Relaxed structures from a DFT study of a neutral Be atom on In's site in clean InP(001)-2×4 with mixed dimers

They can include metastable forms and reference structures, such as a clean host or a free molecule. Learned potentials proposed many of the starting structures, and made any amorphous part.

A slab (BeH24In81P82, net moment 1 μB), relaxed in r2SCAN+rVV10 with the first 56 atoms held:
188
Lattice="16.6476 0 0 0 16.6476 0 0 0 27.5" pbc="T T F"
H 0.994 0 6
H 3.168 0 6
H 7.33 0 6
H 9.317 0 6
H 11.492 0 6
H 15.654 0 6
H 3.168 4.162 6
H 5.155 4.162 6
H 7.33 4.162 6
H 11.492 4.162 6
H 13.479 4.162 6
H 15.654 4.162 6
H 0.994 8.324 6
H 3.168 8.324 6
H 7.33 8.324 6
H 9.317 8.324 6
H 11.492 8.324 6
H 15.654 8.324 6
H 3.168 12.486 6
H 5.155 12.486 6
H 7.33 12.486 6
H 11.492 12.486 6
H 13.479 12.486 6
H 15.654 12.486 6
P 2.081 0 6.929
P 6.243 0 6.929
P 10.405 0 6.929
P 14.567 0 6.929
P 2.081 4.162 6.929
P 6.243 4.162 6.929
P 10.405 4.162 6.929
P 14.567 4.162 6.929
P 2.081 8.324 6.929
P 6.243 8.324 6.929
P 10.405 8.324 6.929
P 14.567 8.324 6.929
P 2.081 12.486 6.929
P 6.243 12.486 6.929
P 10.405 12.486 6.929
P 14.567 12.486 6.929
In 2.081 2.081 8.4
In 6.243 2.081 8.4
In 10.405 2.081 8.4
In 14.567 2.081 8.4
In 2.081 6.243 8.4
In 6.243 6.243 8.4
In 10.405 6.243 8.4
In 14.567 6.243 8.4
In 2.081 10.405 8.4
In 6.243 10.405 8.4
In 10.405 10.405 8.4
In 14.567 10.405 8.4
In 2.081 14.567 8.4
In 6.243 14.567 8.4
In 10.405 14.567 8.4
In 14.567 14.567 8.4
P 4.174 2.046 9.875
P 12.515 2.047 9.876
P 0.02 2.107 9.868
P 8.344 2.111 9.866
P 0.02 6.218 9.865
P 8.344 6.215 9.865
P 4.176 6.28 9.876
P 12.512 6.28 9.877
P 0.02 10.43 9.868
P 4.176 10.36 9.881
P 8.344 10.432 9.869
P 12.512 10.362 9.882
P 0.02 14.534 9.865
P 8.344 14.539 9.867
P 4.177 14.609 9.881
P 12.511 14.609 9.881
In 8.368 0.001 11.311
In 4.19 4.162 11.311
In 12.549 4.163 11.312
In 0.045 8.322 11.315
In 8.368 8.321 11.314
In 4.18 12.485 11.305
In 12.558 12.485 11.306
In 0.045 16.642 11.308
In 4.244 0.01 11.404
In 12.59 0.01 11.404
In 0.095 4.165 11.355
In 8.418 4.164 11.366
In 4.247 8.315 11.408
In 12.588 8.316 11.407
In 0.094 12.482 11.36
In 8.419 12.488 11.362
P 6.332 0.029 12.843
P 10.453 0.03 12.799
P 2.138 4.17 12.84
P 6.285 4.16 12.759
P 10.501 4.16 12.804
P 14.649 4.171 12.796
P 2.111 8.318 12.828
P 10.451 8.303 12.808
P 2.136 12.485 12.849
P 6.281 12.487 12.755
P 10.505 12.488 12.802
P 14.65 12.487 12.806
P 2.108 16.635 12.822
P 6.335 8.303 12.853
P 14.675 8.32 12.871
P 14.678 16.636 12.865
In 6.32 10.429 14.248
In 10.459 10.402 14.25
In 6.293 14.554 14.238
In 10.486 14.581 14.24
In 2.096 2.079 14.287
In 6.381 2.131 14.302
In 10.397 2.105 14.303
In 14.682 2.106 14.287
In 2.099 6.242 14.322
In 6.361 6.19 14.294
In 10.418 6.217 14.294
In 14.68 6.217 14.321
In 2.094 10.4 14.308
In 14.686 10.427 14.308
In 14.691 14.539 14.325
In 2.088 14.563 14.325
P 4.217 2.09 15.67
P 12.562 2.09 15.671
P 4.222 6.221 15.714
P 12.558 6.223 15.713
P 4.217 10.429 15.708
P 8.389 10.438 15.722
P 12.563 10.428 15.708
P 4.207 14.542 15.72
P 12.572 14.543 15.72
P 8.389 14.583 15.664
P 0.065 2.085 15.85
P 8.39 2.324 15.846
P 8.39 5.99 15.805
P 0.066 6.234 15.897
P 0.066 10.408 15.884
P 0.066 14.554 15.913
In 8.387 8.224 17.001
In 4.196 0.017 17.114
In 12.597 0.017 17.116
In 8.387 0.075 17.056
Be 8.392 4.178 17.095
In 4.192 8.329 17.117
In 12.602 8.329 17.118
In 4.322 4.13 17.175
In 12.446 4.132 17.171
In 4.239 12.478 17.215
In 12.53 12.478 17.213
In 8.393 12.551 17.196
In 0.063 0.025 17.382
In 0.07 4.137 17.384
In 0.063 8.326 17.391
In 0.071 12.465 17.423
P 6.602 4.155 18.401
P 10.174 4.155 18.406
P 6.342 8.322 18.503
P 10.443 8.323 18.492
P 6.307 16.583 18.511
P 10.476 16.584 18.502
P 6.344 12.57 18.699
P 10.435 12.57 18.706
P 2.215 0.073 18.832
P 14.568 0.071 18.842
P 2.245 4.076 18.825
P 14.531 4.077 18.813
P 2.222 8.375 18.853
P 14.561 8.372 18.863
P 2.22 12.432 18.891
P 14.559 12.431 18.881
In 3.256 6.215 19.743
In 13.52 6.211 19.744
In 3.246 14.599 19.817
In 13.534 14.593 19.817
In 6.537 2.074 19.901
In 10.25 2.071 19.901
In 6.111 6.147 19.923
In 10.665 6.152 19.92
In 3.523 2.07 19.96
In 13.259 2.074 19.955
In 3.472 10.395 19.998
In 6.472 10.393 20.021
In 10.312 10.387 20.02
In 13.309 10.396 19.997
In 6.058 14.645 20.288
In 10.723 14.65 20.285
In 8.389 7.54 21.114
In 8.39 15.842 21.319
P 8.392 1.729 21.626
P 8.391 10.021 21.679

A slab (BeH24In81P82, net moment 1 μB), relaxed in r2SCAN+rVV10 with the first 56 atoms held:
188
Lattice="16.6476 0 0 0 16.6476 0 0 0 27.5" pbc="T T F"
H 0.994 0 6
H 3.168 0 6
H 7.33 0 6
H 9.317 0 6
H 11.492 0 6
H 15.654 0 6
H 3.168 4.162 6
H 5.155 4.162 6
H 7.33 4.162 6
H 11.492 4.162 6
H 13.479 4.162 6
H 15.654 4.162 6
H 0.994 8.324 6
H 3.168 8.324 6
H 7.33 8.324 6
H 9.317 8.324 6
H 11.492 8.324 6
H 15.654 8.324 6
H 3.168 12.486 6
H 5.155 12.486 6
H 7.33 12.486 6
H 11.492 12.486 6
H 13.479 12.486 6
H 15.654 12.486 6
P 2.081 0 6.929
P 6.243 0 6.929
P 10.405 0 6.929
P 14.567 0 6.929
P 2.081 4.162 6.929
P 6.243 4.162 6.929
P 10.405 4.162 6.929
P 14.567 4.162 6.929
P 2.081 8.324 6.929
P 6.243 8.324 6.929
P 10.405 8.324 6.929
P 14.567 8.324 6.929
P 2.081 12.486 6.929
P 6.243 12.486 6.929
P 10.405 12.486 6.929
P 14.567 12.486 6.929
In 2.081 2.081 8.4
In 6.243 2.081 8.4
In 10.405 2.081 8.4
In 14.567 2.081 8.4
In 2.081 6.243 8.4
In 6.243 6.243 8.4
In 10.405 6.243 8.4
In 14.567 6.243 8.4
In 2.081 10.405 8.4
In 6.243 10.405 8.4
In 10.405 10.405 8.4
In 14.567 10.405 8.4
In 2.081 14.567 8.4
In 6.243 14.567 8.4
In 10.405 14.567 8.4
In 14.567 14.567 8.4
P 4.173 2.049 9.876
P 12.515 2.046 9.872
P 0.024 2.117 9.878
P 8.341 2.119 9.874
P 0.021 6.218 9.868
P 8.344 6.215 9.867
P 4.175 6.28 9.874
P 12.513 6.281 9.873
P 0.021 10.427 9.871
P 4.173 10.369 9.873
P 8.344 10.434 9.868
P 12.515 10.37 9.872
P 0.024 14.525 9.875
P 8.341 14.527 9.872
P 4.174 14.597 9.876
P 12.513 14.603 9.872
In 4.178 4.166 11.315
In 12.559 4.163 11.302
In 0.056 8.321 11.324
In 8.358 8.324 11.311
In 4.177 12.481 11.316
In 12.559 12.486 11.303
In 0.051 16.643 11.307
In 8.361 16.645 11.301
In 4.225 0 11.386
In 12.61 0 11.384
In 0.116 4.178 11.375
In 8.4 4.175 11.379
In 4.228 8.326 11.396
In 12.609 8.327 11.387
In 0.114 12.469 11.379
In 8.398 12.476 11.382
P 6.31 0 12.82
P 10.469 0 12.762
P 6.266 4.19 12.783
P 10.505 4.162 12.796
P 14.651 4.171 12.796
P 2.113 8.316 12.838
P 6.315 8.333 12.826
P 10.469 8.334 12.769
P 6.263 12.454 12.785
P 10.505 12.485 12.795
P 14.648 12.488 12.8
P 2.108 16.637 12.83
P 2.154 4.203 12.879
P 14.676 8.317 12.87
P 2.154 12.451 12.882
P 14.681 16.639 12.863
In 6.3 2.108 14.243
In 10.468 2.072 14.237
In 10.489 6.254 14.232
In 6.271 14.537 14.241
In 10.491 14.573 14.236
In 2.099 2.088 14.29
In 14.694 2.106 14.286
In 14.695 6.216 14.322
In 6.212 6.255 14.292
In 6.236 10.401 14.315
In 10.458 10.406 14.25
In 14.688 10.428 14.3
In 14.691 14.538 14.319
In 2.097 14.553 14.321
In 2.169 6.279 14.393
In 2.175 10.364 14.374
P 8.381 6.232 15.63
P 8.386 14.553 15.645
P 4.207 2.124 15.706
P 8.39 2.099 15.692
P 12.573 2.09 15.685
P 12.568 6.217 15.727
P 12.561 10.423 15.705
P 8.38 10.466 15.698
P 4.202 14.508 15.739
P 12.573 14.546 15.719
P 0.067 2.092 15.859
P 0.069 6.229 15.896
P 4.224 6.461 15.883
P 4.225 10.172 15.869
P 0.067 10.421 15.854
P 0.065 14.553 15.901
In 4.194 0.007 17.115
In 12.604 0.011 17.125
In 4.226 4.235 17.144
In 8.391 4.199 17.131
Be 4.211 8.326 17.105
In 8.29 8.323 17.056
In 12.589 8.332 17.127
In 8.386 16.625 17.099
In 12.542 4.13 17.19
In 4.228 12.369 17.169
In 8.38 12.542 17.19
In 12.53 12.476 17.207
In 0.066 0.017 17.368
In 0.077 4.146 17.399
In 0.125 8.346 17.356
In 0.071 12.46 17.407
P 6.1 8.33 18.324
P 10.407 8.302 18.495
P 2.421 8.397 18.519
P 6.299 16.581 18.53
P 10.487 16.579 18.525
P 6.356 4.165 18.632
P 10.418 4.157 18.658
P 6.324 12.548 18.669
P 10.431 12.573 18.69
P 2.209 0.058 18.826
P 14.577 0.058 18.842
P 14.597 8.402 18.833
P 2.221 4.105 18.862
P 14.562 4.072 18.868
P 2.209 12.406 18.867
P 14.558 12.429 18.87
In 3.2 6.312 19.688
In 13.606 6.254 19.762
In 3.228 14.558 19.783
In 13.536 14.579 19.821
In 3.457 10.328 19.914
In 6.411 10.328 19.931
In 6.458 2.007 20.021
In 10.281 1.988 20.026
In 13.296 2.04 20.013
In 3.47 2.068 19.967
In 6.018 6.326 19.971
In 10.294 10.391 19.996
In 13.305 10.398 19.989
In 10.765 6.261 20.091
In 6.029 14.596 20.265
In 10.722 14.625 20.298
In 8.384 7.572 21.12
In 8.358 15.768 21.329
P 8.336 10.05 21.613
P 8.371 1.659 21.69

A slab (BeH24In81P82, net moment 1 μB), relaxed in r2SCAN+rVV10 with the first 56 atoms held:
188
Lattice="16.6476 0 0 0 16.6476 0 0 0 27.5" pbc="T T F"
H 0.994 0 6
H 3.168 0 6
H 7.33 0 6
H 9.317 0 6
H 11.492 0 6
H 15.654 0 6
H 3.168 4.162 6
H 5.155 4.162 6
H 7.33 4.162 6
H 11.492 4.162 6
H 13.479 4.162 6
H 15.654 4.162 6
H 0.994 8.324 6
H 3.168 8.324 6
H 7.33 8.324 6
H 9.317 8.324 6
H 11.492 8.324 6
H 15.654 8.324 6
H 3.168 12.486 6
H 5.155 12.486 6
H 7.33 12.486 6
H 11.492 12.486 6
H 13.479 12.486 6
H 15.654 12.486 6
P 2.081 0 6.929
P 6.243 0 6.929
P 10.405 0 6.929
P 14.567 0 6.929
P 2.081 4.162 6.929
P 6.243 4.162 6.929
P 10.405 4.162 6.929
P 14.567 4.162 6.929
P 2.081 8.324 6.929
P 6.243 8.324 6.929
P 10.405 8.324 6.929
P 14.567 8.324 6.929
P 2.081 12.486 6.929
P 6.243 12.486 6.929
P 10.405 12.486 6.929
P 14.567 12.486 6.929
In 2.081 2.081 8.4
In 6.243 2.081 8.4
In 10.405 2.081 8.4
In 14.567 2.081 8.4
In 2.081 6.243 8.4
In 6.243 6.243 8.4
In 10.405 6.243 8.4
In 14.567 6.243 8.4
In 2.081 10.405 8.4
In 6.243 10.405 8.4
In 10.405 10.405 8.4
In 14.567 10.405 8.4
In 2.081 14.567 8.4
In 6.243 14.567 8.4
In 10.405 14.567 8.4
In 14.567 14.567 8.4
P 4.173 2.044 9.873
P 12.515 2.046 9.872
P 0.021 2.108 9.872
P 8.343 2.113 9.868
P 0.021 6.217 9.869
P 8.344 6.214 9.867
P 4.175 6.28 9.874
P 12.513 6.281 9.874
P 0.024 10.419 9.878
P 4.173 10.365 9.876
P 8.341 10.428 9.874
P 12.515 10.371 9.872
P 0.024 14.544 9.875
P 8.341 14.545 9.872
P 4.174 14.605 9.876
P 12.514 14.6 9.872
In 0.065 0.007 11.331
In 8.348 0.009 11.322
In 4.18 4.161 11.31
In 12.56 4.162 11.303
In 0.066 8.31 11.336
In 8.351 8.314 11.322
In 4.176 12.485 11.305
In 12.561 12.486 11.305
In 4.225 0.002 11.397
In 12.61 -0.001 11.383
In 0.106 4.164 11.363
In 8.407 4.165 11.37
In 4.228 8.322 11.399
In 12.609 8.327 11.385
In 0.101 12.482 11.359
In 8.411 12.488 11.364
P 6.299 0.031 12.846
P 10.469 0.001 12.764
P 6.277 4.158 12.759
P 10.506 4.159 12.793
P 14.65 4.17 12.795
P 10.469 8.334 12.771
P 6.274 12.487 12.759
P 10.505 12.488 12.794
P 14.651 12.487 12.801
P 2.122 0.02 12.861
P 2.142 4.167 12.851
P 2.126 8.283 12.866
P 6.303 8.304 12.85
P 14.677 8.32 12.871
P 2.14 12.484 12.856
P 14.678 16.635 12.865
In 10.461 2.073 14.241
In 10.492 6.249 14.228
In 10.467 10.41 14.247
In 6.271 14.556 14.243
In 10.491 14.575 14.238
In 6.234 2.131 14.308
In 14.696 2.105 14.285
In 6.214 6.191 14.291
In 14.699 6.216 14.319
In 2.106 10.39 14.309
In 6.301 10.427 14.251
In 14.687 10.43 14.303
In 14.689 14.536 14.323
In 2.096 14.569 14.325
In 2.169 2.112 14.361
In 2.169 6.203 14.39
P 8.383 6.225 15.625
P 8.386 14.552 15.648
P 8.382 2.1 15.682
P 12.572 2.093 15.681
P 12.572 6.223 15.721
P 4.218 10.388 15.732
P 12.564 10.431 15.71
P 8.39 10.473 15.706
P 12.57 14.544 15.724
P 4.202 14.58 15.742
P 0.067 2.086 15.846
P 4.215 2.33 15.851
P 4.224 5.985 15.881
P 0.072 6.226 15.895
P 0.066 10.415 15.872
P 0.063 14.549 15.904
In 8.387 8.316 17.037
In 12.601 0.015 17.123
In 4.187 0.113 17.087
In 8.304 4.191 17.136
In 4.198 8.226 17.084
In 12.61 8.335 17.123
In 8.376 16.633 17.094
Be 4.226 4.135 17.154
In 12.532 4.135 17.183
In 4.235 12.478 17.206
In 12.525 12.479 17.22
In 8.39 12.551 17.203
In 0.064 0.022 17.365
In 0.131 4.131 17.39
In 0.07 8.329 17.366
In 0.064 12.465 17.418
P 6.129 4.134 18.428
P 6.335 8.295 18.515
P 10.457 8.311 18.509
P 6.286 16.583 18.515
P 10.481 16.584 18.516
P 2.431 4.07 18.558
P 10.377 4.172 18.622
P 6.338 12.563 18.695
P 10.429 12.571 18.717
P 2.202 0.086 18.815
P 14.573 0.059 18.839
P 14.583 4.078 18.848
P 2.217 8.369 18.824
P 14.577 8.399 18.853
P 2.212 12.431 18.881
P 14.553 12.435 18.884
In 3.201 6.181 19.684
In 13.594 6.234 19.765
In 3.221 14.614 19.784
In 13.523 14.591 19.83
In 3.483 2.114 19.92
In 6.45 2.065 19.933
In 10.287 2.011 19.998
In 13.302 2.057 19.989
In 6.025 6.155 19.997
In 3.456 10.38 19.965
In 6.435 10.383 20.015
In 10.291 10.384 20.024
In 13.302 10.406 20.011
In 10.75 6.246 20.082
In 6.019 14.635 20.276
In 10.705 14.65 20.308
In 8.337 7.522 21.123
In 8.341 15.836 21.315
P 8.348 1.732 21.632
P 8.361 10.007 21.67

A slab (BeH24In81P82, net moment 1 μB), relaxed in r2SCAN+rVV10 with the first 56 atoms held:
188
Lattice="16.6476 0 0 0 16.6476 0 0 0 27.5" pbc="T T F"
H 0.994 0 6
H 3.168 0 6
H 7.33 0 6
H 9.317 0 6
H 11.492 0 6
H 15.654 0 6
H 3.168 4.162 6
H 5.155 4.162 6
H 7.33 4.162 6
H 11.492 4.162 6
H 13.479 4.162 6
H 15.654 4.162 6
H 0.994 8.324 6
H 3.168 8.324 6
H 7.33 8.324 6
H 9.317 8.324 6
H 11.492 8.324 6
H 15.654 8.324 6
H 3.168 12.486 6
H 5.155 12.486 6
H 7.33 12.486 6
H 11.492 12.486 6
H 13.479 12.486 6
H 15.654 12.486 6
P 2.081 0 6.929
P 6.243 0 6.929
P 10.405 0 6.929
P 14.567 0 6.929
P 2.081 4.162 6.929
P 6.243 4.162 6.929
P 10.405 4.162 6.929
P 14.567 4.162 6.929
P 2.081 8.324 6.929
P 6.243 8.324 6.929
P 10.405 8.324 6.929
P 14.567 8.324 6.929
P 2.081 12.486 6.929
P 6.243 12.486 6.929
P 10.405 12.486 6.929
P 14.567 12.486 6.929
In 2.081 2.081 8.4
In 6.243 2.081 8.4
In 10.405 2.081 8.4
In 14.567 2.081 8.4
In 2.081 6.243 8.4
In 6.243 6.243 8.4
In 10.405 6.243 8.4
In 14.567 6.243 8.4
In 2.081 10.405 8.4
In 6.243 10.405 8.4
In 10.405 10.405 8.4
In 14.567 10.405 8.4
In 2.081 14.567 8.4
In 6.243 14.567 8.4
In 10.405 14.567 8.4
In 14.567 14.567 8.4
P 0.021 2.11 9.872
P 4.171 2.051 9.88
P 8.344 2.108 9.865
P 12.518 2.053 9.881
P 0.02 6.217 9.866
P 8.344 6.214 9.865
P 4.175 6.281 9.877
P 12.514 6.281 9.878
P 0.021 10.429 9.87
P 4.173 10.368 9.875
P 8.344 10.436 9.866
P 12.516 10.37 9.877
P 0.02 14.532 9.869
P 8.344 14.539 9.863
P 4.172 14.595 9.881
P 12.517 14.594 9.882
In 4.16 4.17 11.32
In 12.579 4.171 11.322
In 0.046 8.321 11.322
In 8.368 8.324 11.304
In 4.159 12.476 11.324
In 12.58 12.477 11.326
In 0.045 16.643 11.309
In 8.369 16.645 11.307
In 4.223 -0.001 11.39
In 12.613 0 11.388
In 0.095 4.167 11.364
In 8.419 4.162 11.358
In 4.217 8.326 11.397
In 12.618 8.327 11.394
In 0.094 12.48 11.368
In 8.419 12.49 11.361
P 6.28 4.153 12.746
P 6.279 12.491 12.748
P 6.316 0.001 12.818
P 10.47 0.002 12.772
P 10.507 4.154 12.793
P 14.666 4.199 12.831
P 2.104 8.316 12.839
P 6.316 8.333 12.817
P 10.469 8.334 12.77
P 10.507 12.492 12.794
P 14.667 12.458 12.837
P 2.103 16.636 12.829
P 2.122 4.198 12.874
P 14.68 8.318 12.88
P 2.121 12.456 12.879
P 14.683 16.638 12.873
In 6.311 2.101 14.25
In 6.277 6.218 14.223
In 10.502 6.246 14.223
In 6.308 10.439 14.245
In 10.472 10.412 14.246
In 6.284 14.546 14.246
In 10.495 14.574 14.247
In 2.078 2.086 14.291
In 10.468 2.074 14.251
In 14.7 2.112 14.291
In 14.702 14.531 14.325
In 2.078 14.554 14.325
In 14.758 6.248 14.384
In 2.022 6.271 14.385
In 2.025 10.37 14.367
In 14.756 10.396 14.366
P 8.39 6.22 15.628
P 4.203 2.092 15.688
P 8.389 2.108 15.713
P 12.576 2.092 15.688
P 4.203 6.207 15.709
P 12.578 6.209 15.707
P 4.208 10.434 15.689
P 12.573 10.434 15.687
P 8.39 10.476 15.703
P 4.201 14.543 15.722
P 8.39 14.55 15.663
P 12.579 14.545 15.722
P 0.066 2.124 15.876
P 0.067 14.516 15.92
P 0.066 6.458 16.047
P 0.066 10.184 16.015
In 8.388 8.319 17.033
In 4.189 0.01 17.125
In 12.604 0.011 17.126
In 4.131 8.331 17.088
In 12.666 8.333 17.086
In 8.387 16.627 17.114
In 4.222 4.135 17.192
In 12.548 4.137 17.19
In 8.394 4.207 17.165
In 4.228 12.47 17.211
In 8.394 12.543 17.22
In 12.541 12.471 17.209
Be 0.064 8.338 17.294
In 0.064 0.016 17.365
In 0.07 4.242 17.365
In 0.07 12.363 17.383
P 6.304 8.306 18.476
P 10.484 8.308 18.463
P 6.293 16.583 18.543
P 10.49 16.584 18.533
P 1.997 8.401 18.624
P 14.789 8.398 18.632
P 6.346 4.174 18.664
P 10.434 4.174 18.671
P 6.328 12.562 18.696
P 10.452 12.56 18.703
P 2.206 0.059 18.832
P 14.579 0.057 18.841
P 2.202 4.086 18.863
P 14.575 4.087 18.853
P 2.206 12.417 18.871
P 14.573 12.416 18.861
In 3.067 6.345 19.663
In 13.708 6.344 19.666
In 3.225 14.569 19.812
In 13.556 14.565 19.813
In 3.371 10.279 19.894
In 13.413 10.28 19.891
In 6.481 2.005 20.031
In 10.308 2 20.032
In 3.467 2.056 20.005
In 13.317 2.059 20
In 6.412 10.372 20.002
In 10.373 10.365 20.002
In 5.921 6.289 20.078
In 10.852 6.296 20.075
In 6.036 14.616 20.299
In 10.745 14.621 20.295
In 8.388 7.543 21.115
In 8.391 15.77 21.337
P 8.391 10.032 21.618
P 8.393 1.662 21.694

A slab (BeH24In81P82, net moment 1 μB), relaxed in r2SCAN+rVV10 with the first 56 atoms held:
188
Lattice="16.6476 0 0 0 16.6476 0 0 0 27.5" pbc="T T F"
H 0.994 0 6
H 3.168 0 6
H 7.33 0 6
H 9.317 0 6
H 11.492 0 6
H 15.654 0 6
H 3.168 4.162 6
H 5.155 4.162 6
H 7.33 4.162 6
H 11.492 4.162 6
H 13.479 4.162 6
H 15.654 4.162 6
H 0.994 8.324 6
H 3.168 8.324 6
H 7.33 8.324 6
H 9.317 8.324 6
H 11.492 8.324 6
H 15.654 8.324 6
H 3.168 12.486 6
H 5.155 12.486 6
H 7.33 12.486 6
H 11.492 12.486 6
H 13.479 12.486 6
H 15.654 12.486 6
P 2.081 0 6.929
P 6.243 0 6.929
P 10.405 0 6.929
P 14.567 0 6.929
P 2.081 4.162 6.929
P 6.243 4.162 6.929
P 10.405 4.162 6.929
P 14.567 4.162 6.929
P 2.081 8.324 6.929
P 6.243 8.324 6.929
P 10.405 8.324 6.929
P 14.567 8.324 6.929
P 2.081 12.486 6.929
P 6.243 12.486 6.929
P 10.405 12.486 6.929
P 14.567 12.486 6.929
In 2.081 2.081 8.4
In 6.243 2.081 8.4
In 10.405 2.081 8.4
In 14.567 2.081 8.4
In 2.081 6.243 8.4
In 6.243 6.243 8.4
In 10.405 6.243 8.4
In 14.567 6.243 8.4
In 2.081 10.405 8.4
In 6.243 10.405 8.4
In 10.405 10.405 8.4
In 14.567 10.405 8.4
In 2.081 14.567 8.4
In 6.243 14.567 8.4
In 10.405 14.567 8.4
In 14.567 14.567 8.4
P 12.515 2.047 9.872
P 0.02 2.108 9.867
P 4.181 2.08 9.889
P 8.337 2.142 9.881
P 0.019 6.218 9.863
P 8.345 6.215 9.862
P 4.175 6.281 9.871
P 12.514 6.28 9.871
P 4.181 10.339 9.888
P 0.02 10.427 9.868
P 8.338 10.403 9.881
P 12.515 10.369 9.872
P 0.02 14.535 9.865
P 8.343 14.535 9.865
P 4.175 14.602 9.874
P 12.514 14.601 9.872
In 8.356 0.012 11.287
In 12.545 4.166 11.302
In 0.059 8.318 11.314
In 4.186 12.471 11.291
In 8.409 12.472 11.35
In 12.556 12.483 11.3
In 0.049 16.644 11.304
In 4.235 0.015 11.372
In 12.606 0.001 11.38
In 0.108 4.168 11.352
In 4.256 4.197 11.357
In 8.344 4.197 11.41
In 4.298 8.294 11.433
In 8.296 8.291 11.356
In 12.595 8.323 11.387
In 0.099 12.48 11.355
P 6.314 0.037 12.815
P 10.464 0.003 12.755
P 2.151 4.171 12.83
P 10.489 4.165 12.783
P 14.649 4.168 12.784
P 2.126 8.313 12.816
P 10.454 8.329 12.761
P 6.278 12.449 12.753
P 2.143 12.482 12.84
P 10.501 12.484 12.788
P 14.649 12.488 12.796
P 2.111 16.639 12.815
P 6.282 4.401 12.902
P 14.676 8.32 12.859
P 14.679 16.637 12.859
P 6.315 8.097 12.959
In 10.456 2.081 14.222
In 6.31 2.202 14.185
Be 6.295 6.231 14.187
In 10.389 6.25 14.228
In 6.312 10.328 14.191
In 10.455 10.399 14.234
In 6.281 14.546 14.206
In 10.49 14.575 14.219
In 2.1 2.087 14.275
In 14.69 2.107 14.275
In 2.201 6.241 14.318
In 14.69 6.216 14.301
In 2.111 10.39 14.29
In 14.685 10.426 14.29
In 14.69 14.538 14.311
In 2.09 14.562 14.306
P 8.145 6.229 15.433
P 4.457 6.221 15.515
P 8.383 14.552 15.63
P 4.221 2.098 15.667
P 8.377 2.108 15.676
P 12.567 2.092 15.669
P 12.534 6.22 15.68
P 4.233 10.414 15.693
P 12.56 10.426 15.693
P 8.375 10.453 15.689
P 4.207 14.543 15.707
P 12.571 14.547 15.709
P 0.067 2.09 15.846
P 0.105 6.228 15.856
P 0.07 10.416 15.855
P 0.066 14.551 15.896
In 8.348 8.243 16.943
In 8.355 4.272 17.024
In 4.242 8.251 17.014
In 4.195 0.019 17.095
In 12.599 0.015 17.108
In 4.274 4.213 17.072
In 12.598 8.32 17.091
In 8.376 16.634 17.07
In 12.533 4.145 17.153
In 4.24 12.467 17.184
In 8.383 12.538 17.165
In 12.53 12.477 17.192
In 0.071 8.323 17.332
In 0.061 0.021 17.358
In 0.074 4.154 17.366
In 0.07 12.463 17.401
P 10.419 8.286 18.44
P 6.34 8.297 18.502
P 6.296 16.577 18.517
P 10.476 16.581 18.501
P 6.368 4.167 18.609
P 10.379 4.183 18.58
P 2.251 8.375 18.746
P 6.341 12.567 18.677
P 10.427 12.567 18.675
P 2.208 0.066 18.812
P 14.572 0.064 18.831
P 2.256 4.101 18.779
P 14.56 4.083 18.835
P 14.578 8.39 18.818
P 2.217 12.425 18.866
P 14.558 12.429 18.864
In 3.198 6.247 19.748
In 13.581 6.244 19.746
In 3.235 14.588 19.796
In 13.535 14.584 19.803
In 3.485 2.072 19.939
In 3.475 10.376 19.941
In 6.474 2.01 19.99
In 10.266 2.018 19.962
In 13.283 2.059 19.969
In 10.74 6.255 20.043
In 6.46 10.387 19.99
In 10.295 10.369 19.955
In 13.299 10.393 19.961
In 6.031 6.24 20.07
In 6.042 14.62 20.278
In 10.723 14.627 20.273
In 8.39 7.568 21.142
In 8.381 15.795 21.32
P 8.391 10.054 21.646
P 8.384 1.687 21.66
